Relaxed surfaces of Ba3Co8Rh2O17 (R-3m)

Miller indices refer to the conventional cell with roughly a = 5.8 Å, c = 35.6 Å. A slab's termination, or an adsorbate's site, needn't be the most stable one. Unless it was free, the lattice is the bulk crystal's, which may come from another functional.

A (10-11) slab (9 Ba, 24 Co, 51 O and 6 Rh atoms, net moment 8.2 μB), relaxed in r2SCAN with the first 34 atoms held:
90
Lattice="5.6978 0 0 -2.8489 12.2169 0 0 0 30.1146" pbc="T T F"
Co 2.849 3.97 12.436
Rh 2.849 1.365 12.79
O 1.543 5.261 13.021
O 4.155 5.261 13.021
Ba 0 10.069 13.267
O 2.849 9.927 13.441
O 1.424 0.332 13.76
O 4.273 0.332 13.76
Co 0 6.441 13.76
Co 2.849 6.441 13.76
O 2.849 2.954 14.079
Ba 0 2.812 14.253
O -1.543 7.62 14.499
O 1.543 7.62 14.499
Rh 2.849 11.517 14.73
Co 2.849 8.912 15.084
O 2.849 5.711 15.519
O 0 5.621 15.669
O -1.557 10.228 15.658
O 1.557 10.228 15.658
Co 2.849 3.842 15.773
O 0 0.664 16.204
Ba 2.849 0.664 16.204
Co -1.424 6.773 16.204
Co 1.424 6.773 16.204
Co 0 9.703 16.636
O 2.849 7.924 16.74
O 1.292 3.317 16.751
O 4.406 3.317 16.751
O 0 7.835 16.89
Co 0 4.634 17.325
Rh 0 2.029 17.679
O -1.306 5.926 17.91
O 1.306 5.926 17.91
O 1.5 4.838 8.184
O 4.201 4.833 8.187
O -1.256 11.798 8.439
O 1.275 11.793 8.443
Ba 2.843 9.209 8.452
O 0.008 9.248 8.55
Rh 0.009 0.457 8.651
Co 2.85 5.835 8.828
Co 0.002 5.709 8.881
Ba 2.852 2.656 9.111
O 0.003 2.255 9.213
O -1.364 6.932 9.562
O 1.364 6.933 9.566
Rh 0.005 10.899 9.672
Co 0.001 8.293 10.142
O -0.002 5.025 10.638
O -1.336 9.579 10.684
O 1.328 9.577 10.706
O 2.845 4.942 10.81
Co 0.001 3.133 10.883
Co 1.425 6.101 11.311
Co 4.267 6.101 11.31
O -0.009 12.132 11.375
Ba 2.848 12.166 11.598
Co 2.86 9.03 11.742
O 1.573 2.657 11.84
O 4.122 2.657 11.834
O -0.006 7.258 11.829
O 2.846 7.16 11.996
Ba 2.844 10.78 18.07
O -0.022 10.599 18.294
O 4.05 1.068 18.445
Co 2.871 7.09 18.649
Co 0.013 7.117 18.657
O 1.176 0.888 18.882
O -0.009 3.639 18.975
Ba 2.83 3.34 19.078
O -1.28 8.306 19.402
O 1.345 8.291 19.379
Rh 2.846 0.014 19.647
Co 0.034 9.634 19.979
O 0.039 6.431 20.469
O 1.379 10.974 20.509
O -1.243 10.902 20.613
Co 0.01 4.556 20.687
O 2.891 6.341 20.662
O 2.902 1.345 20.965
Co -1.369 7.544 21.135
Co 1.467 7.544 21.119
Ba 0.003 1.363 21.172
Co 2.859 10.153 21.166
O 0.053 8.652 21.588
O 1.393 3.869 21.681
O 4.309 3.865 21.653
Co 2.854 4.806 21.745
O 2.9 8.466 21.898

A (0001) slab (3 Ba, 8 Co, 17 O and 2 Rh atoms, net moment 4.7 μB), relaxed in r2SCAN with the first 14 atoms held:
30
Lattice="5.6978 0 0 -2.8489 4.9344 0 0 0 26.6685" pbc="T T F"
Ba 0 0 11.444
O 2.849 0.153 11.609
O 1.557 2.391 11.609
O 4.141 2.391 11.609
Co 0 3.29 12.261
Co 2.849 1.645 12.836
O 1.543 0.891 14.037
O 4.155 0.891 14.037
O 2.849 3.153 14.037
O 0 3.29 14.146
Co 0 0 15.106
Co 2.849 0 15.106
Co -1.424 2.467 15.106
Co 1.424 2.467 15.106
Rh 0 0 8.564
O 1.601 0.924 8.665
O 4.097 0.924 8.665
O 2.849 3.086 8.665
Ba 0 3.29 8.943
Rh 2.849 1.645 10.096
O 2.849 1.645 16.063
O 0 1.769 16.159
O -1.317 4.05 16.159
O 1.317 4.05 16.159
Co 0 3.29 17.456
Co 2.849 1.645 17.98
Ba 0 0 18.484
O -1.353 2.509 18.456
O 1.353 2.509 18.456
O 0 4.852 18.456

A (11-29) slab (15 Ba, 40 Co, 85 O and 10 Rh atoms, net moment 11.8 μB), relaxed in r2SCAN with the first 52 atoms held:
150
Lattice="9.8689 0 0 -1.6448 14.8187 0 0 0 27.4366" pbc="T T F"
O 7.325 9.436 11.81
O 5.688 0.135 11.911
Co 8.224 2.34 11.869
O 3.153 12.318 11.938
O 8.224 12.407 12.001
O 0.754 -0.001 12.104
Rh 6.579 7.546 12.056
O 6.426 2.873 12.245
Ba 1.645 3.007 12.339
O 0.822 5.782 12.555
O 5.757 5.782 12.555
Co 0 13.191 12.555
Co 4.934 13.191 12.555
Ba 0 8.556 12.77
O 5.088 8.691 12.865
O 0.891 11.565 13.005
Rh 4.934 4.018 13.053
O 1.645 13.975 13.108
Co 3.29 9.223 13.241
O 5.825 11.428 13.199
O 6.716 14.064 13.171
O 4.189 2.128 13.3
O 9.123 1.975 13.517
Co 6.579 9.693 13.573
O 3.29 4.96 13.718
Ba 8.224 4.96 13.718
Co 2.467 12.369 13.718
Co 7.402 12.369 13.718
Co 0 0.227 13.864
O 7.325 7.946 13.92
O 2.391 7.793 14.137
Co 3.29 0.697 14.196
O -0.891 13.311 14.238
O 8.087 10.675 14.265
O 3.29 10.764 14.328
Rh 1.645 5.902 14.384
O 4.044 13.174 14.432
O 1.492 1.23 14.572
Ba 6.579 1.364 14.667
O 0.822 4.139 14.882
O 5.757 4.139 14.882
Co 0 11.548 14.882
Co 4.934 11.548 14.882
Ba 4.934 6.913 15.097
O 0.153 7.048 15.192
O 5.825 9.921 15.332
Rh 0 2.375 15.38
O 6.579 12.332 15.436
O 0.891 9.785 15.526
O 1.782 12.421 15.499
O 9.123 0.485 15.627
Co 8.224 7.58 15.568
O 6.384 6.435 7.985
O 5.179 11.987 8.231
O 3.638 2.444 8.322
Co 1.9 1.909 8.377
O 2.515 0.14 8.457
O 8.514 2.563 8.481
Ba 0.066 12.299 8.486
O 5.853 14.636 8.57
Rh 4.852 7.152 8.71
Co 3.552 12.4 8.734
O 3.988 5.419 8.805
O 9.135 5.227 8.897
Ba 8.302 7.793 8.97
O 3.253 8.194 8.994
Co 6.555 12.903 8.963
Co 4.18 0.873 9.098
Co 8.943 0.89 9.088
Co -0.052 3.558 9.237
O 7.563 11.308 9.215
Co 3.211 3.959 9.349
O 2.375 11.108 9.424
Ba 6.625 4.266 9.577
O 3.298 14.011 9.639
O 8.093 13.99 9.58
O 0.637 1.804 9.678
Rh 1.725 9.087 9.651
O 5.711 1.624 9.832
O 1.519 4.454 9.993
Co 6.584 0.011 10.209
O 5.833 7.9 10.202
Co 1.636 0.09 10.29
O 0.723 7.518 10.404
O 0.195 10.331 10.476
Ba 4.983 10.364 10.562
Rh -0.005 5.636 10.69
O 5.829 13.192 10.72
O 8.194 0.782 10.818
O 3.456 0.893 10.857
Co 8.248 10.826 10.868
O 0.887 13.08 10.864
O 4.177 3.598 11.148
O 9.092 3.791 11.136
O 8.07 6.48 11.164
Co 1.658 11.306 11.224
Ba 3.177 6.463 11.397
Co 2.474 14.011 11.39
Co 7.4 14.009 11.393
Co 4.949 1.883 11.535
O 2.45 9.631 11.642
O 4.065 0.331 15.891
Ba 3.442 3.445 15.87
Co 1.67 8.043 15.9
Co 2.483 10.721 16.043
Co 7.394 10.734 16.041
O 8.279 3.393 16.204
Co 3.277 13.42 16.184
O 7.338 6.105 16.296
O 2.425 6.311 16.274
O 3.195 9.024 16.496
O 8.258 9.139 16.629
O 4.058 11.663 16.553
Co 6.574 13.904 16.551
O -0.883 11.543 16.719
Rh 6.522 4.28 16.764
O 4.757 14.395 16.827
Ba -0.071 14.372 16.871
O 5.795 2.372 17.092
Co 0.026 9.934 17.199
Ba -0.026 5.23 17.303
Co 4.916 9.78 17.318
O 0.602 2.3 17.378
O 5.025 5.498 17.512
O 0.898 8.326 17.658
Rh 4.939 0.688 17.834
O 5.9 8.167 17.821
O 1.64 10.721 17.763
O 6.731 10.786 17.853
O 2.591 13.582 17.986
Co 3.32 6.015 18.051
Co 6.605 6.467 18.233
O 7.357 13.456 18.181
Co 7.429 9.079 18.326
Rh 2.156 2.607 18.421
O 2.339 4.465 18.468
O 7.282 4.781 18.528
Co 2.784 9.034 18.47
Co 8.283 11.882 18.464
Ba 7.879 2.086 18.597
Co 1.437 12.298 18.683
O 3.376 1.347 18.829
O -0.875 10.023 18.914
O 4.045 10.188 19.017
O 2.899 7.345 19.099
O 7.969 7.468 19.121
Ba 4.907 12.719 19.078
Co -0.192 8.189 19.178
O -0.183 12.762 19.178
O 6.054 0.568 19.377

A (10-14) slab (9 Ba, 24 Co, 51 O and 6 Rh atoms, net moment 5.9 μB), relaxed in r2SCAN with the first 30 atoms held:
90
Lattice="5.6978 0 0 0 13.778 0 0 0 28.3425" pbc="T T F"
O 1.557 11.74 12.236
O 4.141 11.74 12.236
Co 2.849 13.174 12.305
O 1.543 0.812 12.394
O 4.155 0.812 12.394
Co 0 2.176 12.666
Co 2.849 2.176 12.666
Ba 0 9.066 12.666
O 2.849 9.066 12.666
O 1.543 3.541 12.938
O 4.155 3.541 12.938
Co 2.849 4.957 13.027
O 1.557 6.391 13.096
O 4.141 6.391 13.096
Rh 2.849 10.864 13.56
Co 0 6.248 14.197
O 2.849 12.808 14.201
Ba 0 12.737 14.414
O 2.849 2.118 14.569
O 0 2.088 14.742
Co 1.424 3.355 14.834
Co 4.273 3.355 14.834
O 1.424 10.244 14.834
O 4.273 10.244 14.834
O 2.849 4.621 14.925
O 0 4.591 15.098
Ba 2.849 7.75 15.253
Co 2.849 0.462 15.47
O 0 7.679 15.466
Rh 0 9.623 16.107
O 1.249 9.454 8.036
O 4.448 9.454 8.036
Co 0 10.875 8.029
O 1.307 12.263 8.047
O 4.391 12.263 8.047
Ba 2.849 7.207 8.139
O 0 6.92 8.278
Co 2.849 13.476 8.296
Co 0 13.535 8.42
O 1.332 1.082 8.586
O 4.366 1.082 8.586
Co 0 2.756 8.741
O 1.341 3.986 8.83
O 4.357 3.986 8.83
Rh 0 8.516 9.209
Co 2.849 3.881 9.704
Ba 2.849 10.481 9.984
O 0 10.352 10.171
O 0 13.54 10.297
O 1.462 7.806 10.435
O 4.235 7.806 10.435
O 2.849 13.512 10.42
Co 1.432 0.995 10.495
Co 4.266 0.995 10.495
O 0 2.228 10.663
O 2.849 2.255 10.765
Ba 0 5.419 10.797
O 2.849 5.266 11.128
Co 0 11.883 11.182
Rh 2.849 7.247 11.74
O 1.309 0.265 16.617
O 4.389 0.265 16.617
Co 0 1.7 16.643
O 1.303 3.158 16.745
O 4.395 3.158 16.745
Ba 2.849 11.346 16.734
Co 0 4.535 17.01
Co 2.849 4.59 16.988
O 1.282 5.91 17.257
O 4.416 5.91 17.257
Co 0 7.323 17.353
O 1.305 8.74 17.433
O 4.392 8.74 17.433
O 0 11.258 17.359
Rh 0 13.181 18.051
O 0 1.361 18.554
Ba 2.849 1.608 18.557
Co 2.849 8.595 18.596
O 2.849 4.536 19.001
O 0 4.596 19.035
Co 1.453 5.808 19.14
Co 4.245 5.808 19.14
O 0 7.065 19.249
Co 0 2.864 19.461
O 2.849 6.96 19.473
O 1.263 12.784 19.53
O 4.435 12.784 19.53
Ba 0 9.899 19.55
Rh 2.849 11.905 19.692
O 2.849 10.015 19.862

A (11-29) slab (15 Ba, 40 Co, 85 O and 10 Rh atoms, net moment 13.8 μB), relaxed in r2SCAN with the first 54 atoms held:
150
Lattice="9.8689 0 0 -1.6448 14.8187 0 0 0 27.2214" pbc="T T F"
Co 0 0.227 11.537
O 7.325 7.946 11.593
O 2.391 7.793 11.81
Co 3.29 0.697 11.869
O 8.087 10.675 11.938
O -0.891 13.311 11.911
O 3.29 10.764 12.001
Rh 1.645 5.902 12.056
O 4.044 13.174 12.104
O 1.492 1.23 12.245
Ba 6.579 1.364 12.339
O 0.822 4.139 12.555
O 5.757 4.139 12.555
Co 0 11.548 12.555
Co 4.934 11.548 12.555
Ba 4.934 6.913 12.77
O 0.153 7.048 12.865
O 5.825 9.921 13.005
Rh 0 2.375 13.053
O 6.579 12.332 13.108
Co 8.224 7.58 13.241
O 0.891 9.785 13.199
O 1.782 12.421 13.171
O 9.123 0.485 13.3
O 4.189 0.331 13.517
Co 1.645 8.05 13.573
Ba 3.29 3.317 13.718
O 8.224 3.317 13.718
Co 2.467 10.726 13.718
Co 7.402 10.726 13.718
O 2.391 6.303 13.92
Co 3.29 13.403 13.864
O 7.325 6.149 14.137
O 4.044 11.668 14.238
Co 6.579 13.873 14.196
O 3.153 9.032 14.265
O 8.224 9.12 14.328
Rh 6.579 4.259 14.384
O -0.891 11.531 14.432
O 4.781 14.405 14.572
Ba 0 14.54 14.667
O 0.822 2.495 14.882
O 5.757 2.495 14.882
Co 0 9.905 14.882
Co 4.934 9.905 14.882
Ba 0 5.27 15.097
O 5.088 5.404 15.192
O 0.891 8.278 15.332
Rh 4.934 0.732 15.38
O 1.645 10.689 15.436
O 5.825 8.142 15.526
O 6.716 10.778 15.499
Co 3.29 5.937 15.568
O 2.544 13.66 15.627
O 1.114 5.72 7.321
O 5.538 7.684 8.057
Co 1.882 0.095 8.221
O 8.547 0.88 8.218
O 0.238 10.319 8.233
O 3.564 0.826 8.315
Co 6.827 0.288 8.413
Ba 5.012 10.377 8.39
O 5.793 13.3 8.403
Rh -0.163 5.618 8.54
O 0.865 13.063 8.514
Ba 3.487 6.176 8.659
Co 8.493 10.742 8.784
O 4.193 3.605 8.917
Co 1.617 11.195 8.966
Co 7.372 14.041 8.991
Co 2.41 14.011 9.086
Co 4.915 1.893 9.177
O 9.217 3.901 9.231
O 2.577 9.645 9.228
O 8.323 6.76 9.299
Co 8.197 2.376 9.364
O 7.285 9.487 9.468
Rh 6.539 7.535 9.633
O 3.143 12.318 9.571
O 8.181 12.394 9.627
O 5.545 0.138 9.675
O -0.902 14.81 9.736
O 6.439 2.823 9.944
Ba 1.703 3.074 10.137
O 1.115 6.023 10.077
Co -0.022 13.162 10.228
Co 4.951 13.23 10.233
O 5.556 5.936 10.362
Ba 0.071 8.587 10.504
O 5.115 8.735 10.558
Rh 4.95 4.042 10.685
O 0.869 11.561 10.711
O 1.599 13.956 10.806
Co 3.285 9.18 10.888
O 5.822 11.435 10.869
O 6.698 14.065 10.957
O 4.183 2.136 11.07
O 9.109 1.947 11.168
Co 6.592 9.675 11.25
Co 2.468 12.362 11.394
Co 7.391 12.374 11.4
O 3.228 4.766 11.469
Ba 8.113 4.901 11.466
O 7.37 13.463 15.826
Ba 8.371 1.813 15.89
Co 6.601 6.407 15.898
O 3.147 1.436 16.033
Co 2.463 9.082 16.04
Co 7.419 9.076 16.035
O 2.494 4.404 16.222
Co 8.218 11.782 16.199
O 7.359 4.659 16.271
O 8.134 7.377 16.456
O 3.344 7.498 16.607
O -0.88 10.031 16.554
Co 1.612 12.255 16.561
Rh 1.649 2.632 16.724
O 4.042 9.9 16.713
Ba 4.835 12.75 16.859
O -0.192 12.783 16.946
O 0.789 0.801 17.146
Co 4.961 8.267 17.23
Co -0.006 7.991 17.292
O 5.476 0.665 17.361
O 0.143 3.818 17.475
O 5.872 6.684 17.611
Ba 4.972 4.186 17.811
O 1.005 6.459 17.773
O 6.588 9.079 17.76
O 1.791 9.109 17.854
Rh 8.085 13.934 17.852
Co 8.333 4.324 18.035
O 7.48 11.927 18.044
Co 1.72 4.797 18.213
O 2.364 11.796 18.201
Ba 3.013 0.411 18.345
Co 2.574 7.374 18.32
Rh 6.994 1.032 18.419
Co 7.61 7.317 18.414
O 2.438 3.086 18.484
Co 3.324 10.166 18.454
O 7.261 2.859 18.602
Co 6.335 10.64 18.615
O 6.554 14.553 18.824
O 3.093 5.735 18.918
O 4.024 8.461 18.861
O 7.881 5.646 19.04
O 8.93 8.414 18.967
Ba -0.035 10.79 18.959
O 4.748 11.104 19.137

A (01-15) slab (9 Ba, 24 Co, 51 O and 6 Rh atoms, net moment 11.9 μB), relaxed in r2SCAN with the first 32 atoms held:
90
Lattice="5.6978 0 0 2.8489 14.635 0 0 0 27.9929" pbc="T T F"
O 2.849 7.756 11.93
O 5.698 7.589 11.982
O 4.155 9.858 12.446
O 7.241 9.858 12.446
Co 5.698 5.748 12.554
O 2.849 0.771 13.149
Ba 5.698 0.771 13.149
Ba 2.849 3.673 13.132
O 5.698 3.895 13.098
Co 4.273 8.088 13.149
Co 7.122 8.088 13.149
O 2.849 12.282 13.201
Ba 5.698 12.504 13.167
Co 2.849 10.428 13.745
O 1.306 6.318 13.853
O 4.392 6.318 13.853
O 2.849 8.587 14.317
O 5.698 8.42 14.369
Co 5.698 3.424 14.952
O 4.141 11.024 15.052
O 7.255 11.024 15.052
Rh 2.849 0.801 15.158
Co 2.849 6.702 15.19
Co 5.698 6.702 15.19
Rh 2.849 12.603 15.222
O 4.273 14.019 15.19
O 7.122 14.019 15.19
O 1.557 2.379 15.329
O 4.141 2.379 15.329
Co 5.698 9.98 15.429
O 5.698 4.983 16.011
O 2.849 4.816 16.063
O 2.849 10.252 7.879
O 4.364 12.638 8.481
O 7.031 12.638 8.481
Co 2.849 8.534 8.581
O 2.849 6.708 8.846
Ba 5.698 0.145 8.867
O 5.698 3.663 9.005
O 2.849 0.476 9.131
Co 4.218 10.947 9.057
Co 7.178 10.947 9.057
Ba 2.849 3.261 9.195
Ba 5.698 6.544 9.28
Co 5.698 13.209 9.574
O 4.239 9.094 9.829
O 7.157 9.094 9.829
O 5.698 11.367 10.157
O 2.849 11.183 10.376
Co 2.849 6.25 10.764
Rh 5.698 3.584 10.981
O 4.376 13.823 10.964
O 7.019 13.823 10.964
Rh 2.849 0.737 11.121
Co 2.849 9.472 11.13
Co 5.698 9.553 11.132
O 1.494 2.252 11.188
O 4.204 2.252 11.188
O 1.299 5.191 11.196
O 4.399 5.191 11.196
Co 2.849 12.777 11.379
O 4.385 7.073 16.536
O 7.011 7.073 16.536
Co 2.849 2.939 16.611
O 2.849 1.11 17.101
Co 1.434 5.311 17.246
Co 4.264 5.311 17.246
O 5.698 9.509 17.228
Ba 2.849 9.611 17.155
O 2.849 12.246 17.232
Ba 5.698 0.826 17.264
Ba 5.698 12.71 17.25
O 1.49 3.496 17.895
O 4.208 3.496 17.895
Co 5.698 7.716 17.852
O 5.698 5.811 18.416
O 2.849 5.623 18.554
Co 5.698 3.969 18.976
O 4.405 8.313 19.092
O 6.99 8.313 19.092
O 4.243 14 19.142
O 7.152 14 19.142
Rh 2.849 12.5 19.205
Co 2.849 3.564 19.344
Co 2.849 7.366 19.317
Rh 5.698 10.041 19.327
Co 2.849 0.292 19.615
O 4.233 11.185 19.638
O 7.163 11.185 19.638
O 2.849 1.986 20.148

A (10-14) slab (9 Ba, 24 Co, 51 O and 6 Rh atoms, net moment 10.5 μB), relaxed in r2SCAN with the first 35 atoms held:
90
Lattice="5.6978 0 0 0 13.778 0 0 0 28.8065" pbc="T T F"
O 1.557 11.74 12.236
O 4.141 11.74 12.236
Co 2.849 13.174 12.305
O 1.543 0.812 12.394
O 4.155 0.812 12.394
Co 0 2.176 12.666
Co 2.849 2.176 12.666
Ba 0 9.066 12.666
O 2.849 9.066 12.666
O 1.543 3.541 12.938
O 4.155 3.541 12.938
Co 2.849 4.957 13.027
O 1.557 6.391 13.096
O 4.141 6.391 13.096
Rh 2.849 10.864 13.56
Co 0 6.248 14.197
O 2.849 12.808 14.201
Ba 0 12.737 14.414
O 2.849 2.118 14.569
O 0 2.088 14.742
Co 1.424 3.355 14.834
Co 4.273 3.355 14.834
O 1.424 10.244 14.834
O 4.273 10.244 14.834
O 2.849 4.621 14.925
O 0 4.591 15.098
Ba 2.849 7.75 15.253
Co 2.849 0.462 15.47
O 0 7.679 15.466
Rh 0 9.623 16.107
O 1.292 0.318 16.571
O 4.406 0.318 16.571
Co 0 1.753 16.64
O 1.306 3.168 16.729
O 4.392 3.168 16.729
O 4.372 12.313 8.027
O 0.448 7.058 8.051
O 4.416 9.384 8.118
O 1.237 12.214 8.124
Co 5.533 10.859 8.224
Ba 3.203 6.869 8.299
Co 2.816 13.47 8.317
Co 5.696 13.569 8.395
O 1.351 1.09 8.601
O 4.388 1.165 8.563
Co 5.656 2.768 8.715
O 1.311 3.97 8.833
O 4.342 4.149 8.821
Rh 0.193 8.52 9.096
Co 2.841 3.86 9.684
O 0.01 10.421 10.042
Ba 2.847 10.546 9.992
O 1.842 8.099 10.19
O 5.696 13.564 10.285
O 2.857 13.524 10.421
Co 1.432 1.004 10.494
Co 4.272 1.017 10.489
O 4.565 7.614 10.61
O 0.011 2.25 10.66
O 2.852 2.262 10.766
Ba 0.04 5.237 10.978
O 2.862 5.271 11.109
Co 5.696 11.923 11.186
Rh 2.926 7.264 11.687
Ba 2.849 11.348 16.728
Co 5.695 4.527 17
Co 2.842 4.562 16.975
O 4.413 5.899 17.243
O 1.273 5.9 17.255
O 5.678 11.298 17.342
Co 5.692 7.31 17.355
O 1.297 8.736 17.443
O 4.396 8.738 17.442
Rh 5.696 13.235 18.015
O 0.044 1.469 18.531
Co 2.849 8.569 18.593
Ba 2.797 1.576 18.668
O 2.833 4.51 18.967
O 5.684 4.473 18.974
Co 1.437 5.756 19.128
Co 4.232 5.756 19.118
O 5.682 7.006 19.244
O 2.837 6.91 19.443
Ba 0.001 9.918 19.544
O 1.273 12.816 19.49
O 4.436 12.804 19.488
Co 5.398 2.809 19.747
Rh 2.854 11.921 19.657
O 2.851 10.025 19.821
O 4.207 2.368 20.823

A (10-14) slab (15 Ba, 40 Co, 85 O and 10 Rh atoms, net moment 21.9 μB), relaxed in r2SCAN with the first 35 atoms held:
150
Lattice="5.6978 0 0 0 13.778 0 0 0 37.4775" pbc="T T F"
O 1.292 0.318 16.571
O 4.406 0.318 16.571
Co 0 1.753 16.64
O 1.306 3.168 16.729
O 4.392 3.168 16.729
Co 0 4.533 17.001
Co 2.849 4.533 17.001
O 0 11.422 17.001
Ba 2.849 11.422 17.001
O 1.306 5.897 17.273
O 4.392 5.897 17.273
Co 0 7.313 17.362
O 1.292 8.747 17.432
O 4.406 8.747 17.432
Rh 0 13.221 17.896
O 0 1.386 18.537
Co 2.849 8.604 18.533
Ba 2.849 1.315 18.75
O 0 4.475 18.905
O 2.849 4.444 19.077
Co 1.424 5.711 19.169
Co 4.273 5.711 19.169
O 1.424 12.6 19.169
O 4.273 12.6 19.169
O 0 6.978 19.261
O 2.849 6.947 19.433
Ba 0 10.107 19.588
Co 0 2.818 19.805
O 2.849 10.035 19.801
Rh 2.849 11.979 20.442
O 1.557 2.674 20.907
O 4.141 2.674 20.907
Co 2.849 4.109 20.976
O 1.543 5.524 21.065
O 4.155 5.524 21.065
O 0.517 7.072 8.05
O 4.36 12.306 8.045
O 4.439 9.377 8.116
O 1.234 12.244 8.13
Co 5.545 10.855 8.217
Ba 3.24 6.863 8.323
Co 2.796 13.478 8.34
Co 5.665 13.56 8.43
O 1.279 1.133 8.643
O 4.364 1.156 8.628
Co 5.676 2.642 8.796
O 4.411 4.006 8.796
O 1.303 3.901 8.856
Rh 0.237 8.538 9.082
Co 2.866 3.775 9.659
O 0.023 10.436 10.038
Ba 2.859 10.595 9.952
O 1.9 8.151 10.185
O 5.671 13.53 10.325
Co 1.399 0.98 10.539
Co 4.238 0.975 10.534
O 2.81 13.504 10.458
O 4.623 7.583 10.589
O 5.666 2.224 10.651
O 2.826 2.229 10.793
Ba 0.063 5.188 10.929
O 2.896 5.25 11.05
Co 0.005 11.891 11.252
Rh 2.974 7.257 11.669
O 4.092 11.738 12.19
O 1.544 11.699 12.329
O 1.516 0.798 12.446
O 4.126 0.795 12.431
Co 2.826 13.14 12.357
Ba 0.125 8.973 12.563
Co 2.827 2.167 12.687
Co 5.67 2.156 12.707
O 2.795 8.947 12.785
O 1.518 3.525 12.937
O 4.14 3.522 12.941
Co 2.833 4.947 12.971
O 1.523 6.375 12.993
O 4.127 6.334 13.089
Rh 2.928 10.783 13.582
Co 0.013 6.241 14.15
O 2.894 12.759 14.253
Ba 0.017 12.794 14.41
O 4.636 10.333 14.541
O 2.836 2.121 14.589
O 5.687 2.095 14.754
Co 1.413 3.362 14.835
Co 4.26 3.363 14.836
O 2.831 4.63 14.909
O 5.689 4.6 15.096
O 1.763 10.082 15.08
Ba 2.868 7.62 15.271
Co 2.85 0.455 15.468
O 0.018 7.665 15.452
Rh 0.043 9.621 16.055
Co 2.849 6.877 21.342
Co 5.696 6.899 21.327
Ba 0 0.031 21.427
O 1.54 8.234 21.625
O 4.157 8.235 21.627
O 2.84 13.63 21.626
Co 2.849 9.649 21.688
O 1.559 11.07 21.762
O 4.138 11.07 21.763
Rh 2.848 1.783 22.233
Co 0 10.924 22.847
O 2.849 3.773 22.858
Ba 5.697 3.809 23.016
O 2.849 6.806 23.25
O 5.696 6.757 23.427
O 1.324 1.441 23.528
O 4.364 1.439 23.536
Co 1.425 8.035 23.516
Co 4.273 8.034 23.519
O 2.849 9.31 23.608
O 0.001 9.273 23.788
Ba 2.849 12.331 23.975
O 0.002 12.409 24.073
Co 2.857 5.16 24.187
Rh 5.697 0.576 24.799
O 1.294 4.95 25.298
Co 0.01 6.4 25.342
Ba 2.842 2.311 25.424
O 4.376 4.985 25.356
O 1.302 7.839 25.415
O 4.4 7.839 25.421
Co 0.001 9.205 25.679
Co 2.845 9.197 25.668
O 1.286 10.58 25.909
O 4.417 10.583 25.899
Co 5.697 12 25.995
O 5.679 2.168 26.135
O 1.309 13.412 26.097
O 4.395 13.408 26.099
Rh 0.001 4.109 26.753
O 0.065 6.145 27.238
Co 2.853 13.271 27.251
Ba 2.808 6.202 27.42
O 2.84 9.206 27.648
O 5.691 9.17 27.646
Co 1.446 10.453 27.787
Co 4.236 10.452 27.777
O 5.691 11.702 27.884
O 2.843 11.607 28.1
O 1.285 3.691 28.219
O 4.441 3.691 28.229
Ba 0.008 0.765 28.262
Rh 2.865 2.794 28.385
Co 5.412 7.508 28.422
O 2.859 0.898 28.533
O 4.231 7.078 29.514

A (10-17) slab (9 Ba, 24 Co, 51 O and 6 Rh atoms, net moment 13.5 μB), relaxed in r2SCAN with the first 32 atoms held:
90
Lattice="5.6978 0 0 -2.8489 16.7067 0 0 0 26.5265" pbc="T T F"
O 1.292 7.434 11.476
O 4.406 7.434 11.476
Co 0 15.63 11.731
Co 0 6.031 11.781
O 1.306 4.641 12.062
O 4.392 4.641 12.062
O 1.306 1.864 12.245
O 4.392 1.864 12.245
Co 0 3.252 12.154
Co 2.849 3.252 12.154
O -1.424 11.606 12.154
O 1.424 11.606 12.154
Co 0 0.474 12.526
Co 2.849 7.581 12.576
O -1.557 15.777 12.832
O 1.557 15.777 12.832
Ba 0 9.307 13.205
O 2.849 9.293 13.43
Rh 2.849 11.337 13.545
O 0 6.2 13.702
Co 1.424 4.953 13.941
Co 4.273 4.953 13.941
O 2.849 6.215 13.876
Ba 0 13.306 13.941
O 2.849 13.306 13.941
O 0 3.69 14.007
O 2.849 3.706 14.181
Rh 2.849 15.275 14.338
O 0 0.612 14.453
Ba 2.849 0.599 14.677
O -1.557 10.835 15.051
O 1.557 10.835 15.051
O 1.772 4.01 7.965
Co 2.717 2.505 8.244
O -1.451 15.023 8.267
O 1.372 15.046 8.255
Co 2.828 13.571 8.405
O 1.455 1.015 8.504
O 4.09 1.115 8.45
Co -0.052 16.369 8.484
Co 2.773 16.467 8.51
O 4.266 8.282 8.833
Co -0.026 13.878 8.829
O 1.487 8.256 8.852
Co 0.395 4.229 9.132
O -1.353 12.562 9.19
O 1.323 12.574 9.176
Ba 2.924 6.129 9.534
O 0 5.88 9.815
Rh 0.021 8.07 9.913
Ba 2.859 10.232 9.956
O 2.843 2.76 10.205
O -0.014 2.808 10.264
Co 1.41 1.488 10.376
Co 4.251 1.51 10.359
O 2.835 0.27 10.49
O -0.022 0.27 10.604
O 0.021 9.89 10.607
Rh -0.001 11.931 10.69
O -0.01 13.948 10.977
Ba 2.845 13.846 11.361
Co -0.02 2.306 15.293
Co 2.85 9.441 15.342
O 1.2 15.273 15.533
O 1.569 8.046 15.597
O 4.13 8.044 15.6
Co 0.004 6.73 15.665
O 1.543 5.257 15.831
O 4.161 5.259 15.836
Co 2.85 6.653 15.751
O -1.631 14.977 15.961
Co 2.854 3.83 16.142
Co 0.009 10.959 16.232
O 4.178 2.442 16.368
O 1.505 2.507 16.361
O 0.081 12.764 16.606
Ba 2.871 12.603 16.8
Rh 0.162 14.701 17.126
O 2.848 9.609 17.243
O -0.003 9.582 17.444
Co 1.425 8.36 17.45
Co 4.266 8.359 17.452
O 2.846 7.132 17.602
Ba 2.797 16.493 17.557
O -0.004 7.118 17.652
Rh 2.701 1.749 17.828
Ba 0.009 4.503 17.93
O -0.086 16.508 17.901
O 2.807 3.753 18.023
O 1.688 14.391 18.227
